Computed properties of Mg4PCl5 (P-62m)

The formula and the starting structure were drawn at random, so another structure may well be more stable.

We optimised the atoms and lattice with plane-wave PBE in VASP, keeping the symmetry. We then ran the hybrid PBE0@PBE (GPAW) on the result. For comparison we relaxed it with the machine-learned potential PET-OMAD-S and r2SCAN (VASP).

Computing times, on virtual CPUs of a shared server
Method | k-points | One run
PBE (VASP) | 4×4×5 | not given
r2SCAN (VASP) | 4×4×5 | not given
PBE0@PBE (GPAW) | 2×2×3 | 61 s on 2 CPUs
PET-OMAD-S | n/a | under 1 s on 1 CPU
One run is the wall time to compute the 10-atom cell from scratch, at fixed geometry with those k-points, plus any analysis of its bands, orbitals and charges, which differs between methods.

The PBE0@PBE k-mesh misses a band edge, which was reached by a step of 0.08 eV along the PBE bands. The formation energy's elemental references include orthorhombic P.

The crystal is hexagonal (P-62m). Its primitive cell in POSCAR format:
Mg4PCl5
1.0
7.4984 0 0
-3.7492 6.4938 0
0 0 5.1526
Mg P Cl
4 1 5
Direct
0 0 0
0.3291 0.3291 0.5
0.6709 0 0.5
0 0.6709 0.5
0 0 0.5
0.3391 0.3391 0
0.3333 0.6667 0.5
0.6609 0 0
0 0.6609 0
0.6667 0.3333 0.5

Property | Method and value
Band gap (eV) | PBE gives 2.65, PBE0@PBE gives 4.37, r2SCAN gives 3.39
Formation energy (eV/atom) | PBE gives −1.482, PET-OMAD-S gives −1.482
Volume per atom (Å³) | PBE gives 25.09, PET-OMAD-S gives 24.14, r2SCAN gives 24.23
Mean static permittivity | PBE gives 9.6
Bulk modulus (GPa) | PBE gives 33, PET-OMAD-S gives 36
Harmonic-mean electron mass (m_e) | PBE gives 0.330
Mean electronic permittivity | PBE gives 3.31

In PBE the gap is nearly direct; the valence edge is mainly Cl p and P p; the conduction edge is mainly Mg s and Cl s.

At 0 K, PBE finds no imaginary vibration at the zone centre.